Relaxed surfaces of BaPt5 (P6/mmm)

Miller indices refer to the conventional cell with roughly a = 5.5 Å, c = 4.4 Å. A slab's termination, or an adsorbate's site, needn't be the most stable one. Unless it was free, the lattice is the bulk crystal's, which may come from another functional.

A (10-10) slab (6 Ba and 30 Pt atoms), relaxed in r2SCAN:
36
Lattice="7.0517 0 0 1.7518 6.8307 0 0 0 30.2748" pbc="T T F"
Pt 3.523 0.008 8.123
Ba 7.05 0.001 8.108
Pt 2.32 1.841 9.531
Pt 6.476 4.983 9.504
Pt 4.694 0.82 10.375
Pt 6.913 2.536 10.358
Pt 1.882 4.297 10.35
Pt 4.104 6.005 10.366
Pt 4.393 3.411 10.824
Pt 0.004 0.003 11.244
Pt 5.66 1.754 12.736
Pt 3.145 5.075 12.733
Ba 6.557 5.083 12.695
Ba 2.244 1.745 12.755
Pt 8.783 6.807 14.244
Pt 4.425 3.437 14.417
Pt 4.626 0.854 15.137
Pt 6.854 2.524 15.122
Pt 1.976 4.269 15.137
Pt 4.15 6.014 15.152
Pt 6.58 5.101 15.858
Pt 2.221 1.731 16.031
Pt 7.859 3.464 17.542
Pt 5.344 6.784 17.539
Ba 8.76 6.793 17.519
Ba 4.448 3.455 17.58
Pt 2.197 1.705 19.03
Pt 6.612 5.127 19.451
Pt 4.558 0.888 19.9
Pt 6.9 2.533 19.909
Pt 2.071 4.241 19.925
Pt 4.091 6.002 19.917
Pt 8.685 6.698 20.743
Pt 4.529 3.555 20.771
Ba 2.203 1.706 22.167
Pt 5.729 1.7 22.151

A (10-10) slab (3 Ba and 15 Pt atoms), relaxed in r2SCAN with the first 6 atoms held:
18
Lattice="4.3228 0 0 0 5.5714 0 0 0 28.6665" pbc="T T F"
Pt 2.161 0 12.725
Ba 0 2.786 12.725
Pt 0 0 14.333
Pt 2.161 1.393 15.137
Pt 2.161 4.179 15.137
Pt 0 2.786 15.942
Ba 0 0 7.887
Pt 2.161 2.786 7.946
Pt 0 2.786 9.429
Pt 2.161 1.399 10.332
Pt 2.161 4.173 10.332
Pt 0 0 11.088
Ba 0 0 17.493
Pt 2.161 2.786 17.525
Pt 2.161 1.363 19.841
Pt 2.161 4.208 19.841
Pt 0 2.786 20.034
Pt 0 0 20.454

A (11-21) slab (10 Ba and 50 Pt atoms), relaxed in r2SCAN:
60
Lattice="7.0517 0 0 -0.8981 14.0748 0 0 0 27.508" pbc="T T F"
Pt -0.775 13.966 8.302
Ba 4.766 2.116 8.722
Ba 4.424 9.095 8.886
Pt 2.06 6.755 9.113
Pt -0.422 11.491 9.091
Pt 1.702 13.824 9.133
Pt 1.197 2.08 9.188
Pt -0.101 4.511 9.182
Pt 4.55 5.59 9.16
Pt 0.902 9.119 9.183
Pt 4.182 12.73 9.192
Pt 2.373 4.323 10.205
Pt 2.02 11.394 10.223
Pt 2.744 1.928 11.362
Pt 4.834 4.172 11.353
Ba -0.029 6.639 11.441
Pt 3.478 6.598 11.425
Pt 2.284 8.969 11.389
Pt -0.203 10.16 11.43
Pt 4.428 11.23 11.369
Pt 0.229 3.107 11.47
Ba -0.441 13.652 11.501
Pt 3.076 13.651 11.458
Pt 5.109 1.831 12.609
Pt 4.647 8.873 12.598
Pt 4.811 6.434 13.722
Pt 0.037 8.856 13.731
Pt 2.881 0.625 13.756
Pt 0.489 1.826 13.786
Ba 2.65 4.13 13.754
Pt 6.176 4.13 13.754
Pt 2.419 7.634 13.752
Ba 2.201 11.167 13.754
Pt 5.727 11.167 13.754
Pt 4.365 13.478 13.777
Pt 0.191 6.428 14.899
Pt -0.245 13.461 14.91
Pt 5.071 5.153 16.038
Pt 1.326 8.684 16.05
Ba 4.843 8.683 16.007
Ba 5.328 1.621 16.067
Pt 1.822 1.662 16.083
Pt 2.556 6.331 16.146
Pt -0.027 11.105 16.139
Pt 4.605 12.174 16.078
Pt 2.118 13.365 16.119
Pt 0.466 4.087 16.155
Pt 2.927 3.937 17.303
Pt 2.382 10.941 17.285
Pt 0.75 2.67 18.348
Pt 5.401 3.749 18.326
Pt 4.103 6.179 18.32
Pt 0.22 9.604 18.316
Pt 3.5 13.216 18.325
Pt 3.24 1.505 18.395
Pt 2.699 8.511 18.375
Pt 4.824 10.843 18.417
Ba -0.023 13.239 18.622
Ba 0.534 6.144 18.786
Pt 5.177 8.368 19.206

A (20-21) slab (10 Ba and 50 Pt atoms), relaxed in r2SCAN:
60
Lattice="10.2853 0 0 -3.0179 10.7263 0 0 0 26.3331" pbc="T T F"
Ba 7.118 10.682 7.951
Pt 3.562 3.882 8.765
Pt 2.085 9.286 8.761
Pt 1.047 3.12 9.05
Pt -0.474 8.62 9.049
Pt 6.93 0.534 9.072
Pt 6.13 3.152 9.069
Pt 5.34 5.879 9.085
Pt 4.666 8.508 9.087
Pt 8.687 2.542 9.303
Pt 7.227 7.725 9.308
Ba 2.003 6.358 9.77
Ba 3.672 1.029 9.933
Pt 7.391 4.978 10.522
Pt 5.782 10.305 10.703
Pt 0.263 1.528 11.081
Pt -0.453 4.199 11.094
Pt -1.213 6.907 11.088
Pt -1.997 9.561 11.074
Pt 4.707 4.226 11.154
Pt 3.189 9.57 11.151
Pt 2.132 3.493 11.405
Pt 0.613 8.856 11.42
Ba 7.279 2.076 12.119
Ba 5.76 7.381 12.118
Pt 2.132 0.598 12.769
Pt 0.636 5.969 12.765
Pt 3.947 2.555 13.162
Pt 3.187 5.237 13.167
Pt 8.33 5.237 13.167
Pt 2.427 7.92 13.171
Pt 1.678 10.601 13.167
Pt 6.821 10.601 13.167
Pt 5.738 4.506 13.568
Pt 4.242 9.877 13.564
Ba 0.614 3.094 14.215
Ba -0.905 8.399 14.214
Pt 5.761 1.619 14.913
Pt 4.242 6.982 14.928
Pt 3.185 0.905 15.182
Pt 7.587 3.568 15.245
Pt 1.667 6.249 15.18
Pt 6.827 6.275 15.239
Pt 8.371 0.914 15.26
Pt 6.111 8.947 15.253
Pt 0.592 0.17 15.63
Pt -1.016 5.496 15.812
Ba 2.702 9.446 16.4
Ba 4.371 4.117 16.563
Pt 9.433 2.75 17.025
Pt 7.973 7.933 17.03
Pt 1.708 1.967 17.246
Pt 1.034 4.596 17.248
Pt 6.848 1.855 17.284
Pt 0.244 7.323 17.264
Pt 5.327 7.355 17.283
Pt -0.556 9.941 17.261
Pt 4.289 1.189 17.572
Pt 2.812 6.593 17.568
Ba 6.523 10.52 18.382

A (11-20) slab (10 Ba and 50 Pt atoms), relaxed in r2SCAN:
60
Lattice="8.6456 0 0 0 9.6499 0 0 0 29.7284" pbc="T T F"
Pt 6.484 2.561 8.101
Pt 2.161 7.088 8.101
Ba 0 0 9.208
Ba 4.323 0 9.208
Pt 0.035 3.297 9.292
Pt 4.287 3.297 9.292
Pt 4.358 6.353 9.292
Pt 8.61 6.353 9.292
Pt 2.161 4.775 9.477
Pt 6.484 4.875 9.477
Pt 2.161 2.432 10.696
Pt 6.484 2.398 10.738
Pt 6.484 7.218 10.696
Pt 2.161 7.252 10.738
Pt 2.161 0.015 12.01
Pt 0.005 1.588 12.04
Pt 4.317 1.588 12.04
Pt 4.328 8.062 12.04
Pt 8.64 8.062 12.04
Pt 6.484 9.635 12.01
Ba 0 4.825 12.123
Ba 4.323 4.825 12.123
Pt 2.161 2.371 13.488
Pt 6.484 2.394 13.468
Pt 2.161 7.256 13.468
Pt 6.484 7.278 13.488
Ba 0 0 14.864
Ba 4.323 0 14.864
Pt 4.332 3.2 14.864
Pt 8.637 3.2 14.864
Pt 2.161 4.813 14.864
Pt 6.484 4.837 14.864
Pt 0.009 6.45 14.864
Pt 4.314 6.45 14.864
Pt 2.161 2.371 16.24
Pt 6.484 7.278 16.24
Pt 6.484 2.394 16.261
Pt 2.161 7.256 16.261
Ba 0 4.825 17.605
Ba 4.323 4.825 17.605
Pt 2.161 0.015 17.718
Pt 0.005 1.588 17.689
Pt 4.317 1.588 17.689
Pt 4.328 8.062 17.689
Pt 8.64 8.062 17.689
Pt 6.484 9.635 17.718
Pt 2.161 2.432 19.032
Pt 6.484 2.398 18.99
Pt 6.484 7.218 19.032
Pt 2.161 7.252 18.99
Pt 2.161 4.775 20.251
Pt 6.484 4.875 20.251
Pt 0.035 3.297 20.437
Pt 4.287 3.297 20.437
Pt 4.358 6.353 20.437
Pt 8.61 6.353 20.437
Ba 0 0 20.521
Ba 4.323 0 20.521
Pt 6.484 2.561 21.627
Pt 2.161 7.088 21.627

A (30-31) slab (14 Ba and 70 Pt atoms), relaxed in r2SCAN:
84
Lattice="11.1427 0 0 2.7857 13.8369 0 0 0 26.3516" pbc="T T F"
Pt 2.786 1.874 8.075
Ba 5.576 3.924 8.641
Ba 11.136 3.917 8.646
Pt 2.793 8.628 8.705
Pt 8.35 8.623 8.742
Pt 4.199 10.911 8.824
Pt 6.931 10.91 8.823
Pt 9.776 10.857 8.791
Pt 12.522 10.862 8.793
Pt 5.563 13.171 8.821
Pt 11.147 13.132 8.953
Pt 2.709 13.02 9.442
Pt 8.351 6.134 9.477
Pt 2.794 6.178 9.485
Pt 8.438 12.991 9.499
Pt 8.354 3.539 10.134
Pt 2.787 3.575 10.065
Ba 5.564 8.126 10.101
Ba 11.15 8.11 10.101
Pt 1.362 1.226 10.228
Pt 4.208 1.219 10.223
Pt 7.023 1.259 10.209
Pt 9.692 1.263 10.212
Pt 2.788 10.088 10.971
Pt 8.354 10.111 10.971
Pt 5.586 2.962 11.692
Pt 11.127 2.96 11.702
Pt 1.4 5.231 11.704
Pt 4.175 5.236 11.699
Pt 6.957 5.256 11.704
Pt 9.755 5.252 11.707
Pt 2.78 7.539 11.7
Pt 8.362 7.555 11.669
Ba 11.15 12.127 11.692
Ba 5.565 12.171 11.665
Pt 5.561 0.321 12.372
Pt 11.153 0.321 12.378
Ba 2.786 2.369 13.176
Ba 8.357 2.369 13.176
Pt 5.573 6.98 13.201
Pt 11.14 6.976 13.199
Pt 4.179 9.287 13.176
Pt 6.958 9.295 13.165
Pt 9.75 9.287 13.176
Pt 12.542 9.28 13.187
Pt 2.784 11.595 13.15
Pt 8.359 11.599 13.153
Pt 5.561 4.417 13.973
Pt 11.153 4.417 13.98
Pt 5.587 1.778 14.65
Pt 6.957 13.344 14.648
Pt 9.745 13.323 14.645
Pt 12.543 13.319 14.647
Pt 11.128 1.776 14.66
Ba 2.792 6.404 14.687
Ba 8.35 6.448 14.66
Pt 5.577 11.036 14.651
Pt 11.138 11.02 14.683
Pt 4.182 13.339 14.652
Pt 5.569 8.487 15.381
Pt 11.146 8.464 15.381
Pt 1.363 3.519 16.128
Pt 4.209 3.512 16.123
Pt 7.022 3.475 16.14
Pt 9.691 3.479 16.142
Pt 8.36 1.199 16.217
Pt 2.784 1.163 16.287
Ba 2.793 10.449 16.25
Ba 8.349 10.465 16.251
Pt 5.648 5.555 16.91
Pt 11.062 5.583 16.852
Pt 5.563 12.397 16.867
Pt 11.149 12.441 16.875
Pt 8.353 5.443 17.398
Pt 2.794 5.404 17.53
Pt 4.158 7.664 17.528
Pt 12.569 7.665 17.528
Pt 6.977 7.713 17.558
Pt 9.724 7.718 17.561
Pt 5.564 9.947 17.646
Pt 11.15 9.952 17.609
Ba 5.578 0.821 17.706
Ba 11.138 0.814 17.71
Pt 2.785 2.864 18.277

A (21-30) slab (12 Ba and 60 Pt atoms), relaxed in r2SCAN:
72
Lattice="8.6456 0 0 0 14.7405 0 0 0 26.742" pbc="T T F"
Pt 2.185 7.624 8.115
Ba 0 14.647 8.063
Pt 8.644 11.505 8.791
Pt 2.151 2.694 8.892
Pt 6.488 2.696 8.891
Pt 4.345 11.608 8.874
Pt 4.371 8.688 9.132
Pt 8.603 8.659 9.066
Pt 2.18 10.145 9.055
Pt 6.487 10.128 9.141
Ba 4.294 5.319 9.519
Ba 0.015 5.351 9.481
Pt 2.1 12.657 9.869
Pt 6.549 12.683 9.853
Pt 4.318 13.983 9.956
Pt 4.321 1.906 10.13
Pt 8.643 2.158 10.273
Pt 6.503 7.939 10.606
Pt 2.12 0.518 10.702
Pt 6.52 0.522 10.714
Pt 2.144 7.955 10.7
Pt 0 13.712 11.104
Pt 2.193 3.139 11.497
Pt 6.448 3.137 11.492
Ba 0 10.52 11.741
Ba 4.314 10.672 11.735
Pt 4.336 7.398 12.03
Pt 8.629 7.344 12.081
Pt 2.17 5.785 12.339
Pt 6.469 5.782 12.288
Pt 4.322 4.201 12.616
Pt 8.643 4.183 12.566
Pt 2.141 13.206 12.603
Pt 6.502 13.202 12.593
Ba 4.32 0.963 13.24
Pt 2.157 8.445 13.356
Pt 6.48 8.401 13.386
Ba 8.643 1.143 13.502
Pt 2.179 3.645 14.149
Pt 6.464 3.64 14.138
Pt -0.001 12.645 14.126
Pt 4.32 12.663 14.176
Pt 6.493 11.061 14.403
Pt 2.147 11.064 14.454
Pt 0.013 9.449 14.712
Pt 4.306 9.502 14.661
Ba 8.637 6.174 15.007
Ba 4.323 6.326 15.001
Pt 6.516 13.708 15.245
Pt 2.125 13.709 15.25
Pt 4.323 3.134 15.637
Pt 2.197 1.584 16.028
Pt 6.443 1.588 16.04
Pt 6.467 8.892 16.042
Pt 2.18 8.907 16.135
Pt 4.32 14.688 16.469
Pt 8.643 0.2 16.612
Pt 8.64 2.863 16.786
Pt 2.226 4.163 16.889
Pt 6.422 4.19 16.873
Ba 8.617 11.527 17.223
Ba 4.338 11.495 17.261
Pt 2.164 6.718 17.601
Pt 0.048 8.158 17.61
Pt 6.503 6.701 17.687
Pt 4.281 8.187 17.676
Pt 6.474 14.152 17.85
Pt 0.023 5.239 17.868
Pt 2.165 14.15 17.851
Pt 4.321 5.341 17.951
Pt 6.508 9.222 18.627
Ba 4.322 2.2 18.679

A (21-31) slab (14 Ba and 70 Pt atoms), relaxed in r2SCAN:
84
Lattice="10.2853 0 0 -4.2494 13.448 0 0 0 27.5618" pbc="T T F"
Pt 6.299 11.286 8.038
Pt 6.567 6.269 8.402
Pt 4.35 12.949 8.405
Ba 4.945 3.438 8.593
Ba 2.879 10.101 8.587
Pt 6.14 0.116 8.847
Pt 0.955 0.23 8.949
Pt 4.049 6.831 8.863
Pt -1.196 6.891 8.971
Pt 3.521 0.615 9.345
Pt 1.405 7.261 9.291
Pt 1.746 2.609 9.694
Pt -0.321 9.282 9.688
Pt -1.98 11.387 9.69
Pt 0.08 4.745 9.824
Ba 8.769 1.964 10.294
Ba 6.642 8.659 10.328
Pt 0.468 11.873 10.423
Pt 2.602 5.139 10.451
Pt 7.731 5.198 10.482
Pt 5.607 11.929 10.527
Pt 5.157 5.726 10.97
Pt 3.033 12.481 10.958
Pt 5.424 0.999 11.282
Pt 3.3 7.735 11.276
Pt 3.669 2.956 11.515
Pt 1.559 9.704 11.515
Ba 2.128 0.191 12.137
Pt 6.217 3.548 12.088
Pt 1.052 3.58 12.135
Ba 0.011 6.932 12.15
Pt -1.072 10.304 12.098
Pt 4.091 10.287 12.122
Pt 8.771 4.13 12.647
Pt 6.663 10.859 12.67
Pt 4.846 12.838 12.947
Pt 6.941 6.098 12.97
Pt 7.274 1.33 13.184
Pt 5.139 8.043 13.194
Pt -0.447 1.932 13.781
Pt 4.696 1.932 13.781
Ba 3.633 5.288 13.783
Pt -2.571 8.656 13.781
Pt 2.571 8.656 13.781
Ba 1.51 12.024 13.779
Pt 2.118 2.533 14.378
Pt 0.004 9.268 14.368
Pt 0.297 4.473 14.615
Pt -1.798 11.214 14.592
Pt -1.52 6.452 14.892
Pt -3.628 13.181 14.915
Pt 8.34 0.283 15.427
Ba 7.264 3.672 15.425
Pt 1.051 7.024 15.44
Ba 5.131 10.379 15.412
Pt 3.175 0.315 15.474
Pt 6.215 7.007 15.464
Pt 5.723 0.907 16.047
Pt 3.584 7.607 16.046
Pt 3.968 2.865 16.28
Pt 1.842 9.576 16.286
Pt 2.11 4.83 16.604
Pt -0.014 11.585 16.591
Pt -0.464 5.382 17.035
Pt 4.674 5.438 17.139
Pt -2.589 12.114 17.08
Pt 2.541 12.173 17.111
Ba -1.499 8.652 17.234
Ba 0.623 1.899 17.268
Pt 5.062 12.566 17.738
Pt 7.646 1.254 17.867
Pt 7.123 5.925 17.871
Pt 5.463 8.029 17.874
Pt 5.871 3.248 18.217
Pt 3.738 10.05 18.271
Pt 8.437 3.633 18.613
Pt 6.339 10.42 18.591
Pt 3.252 3.748 18.715
Pt 1.094 10.48 18.699
Ba 4.447 0.426 18.968
Ba 2.264 7.211 18.975
Pt 0.793 4.362 19.157
Pt -1.424 11.042 19.16
Pt -1.156 6.025 19.524
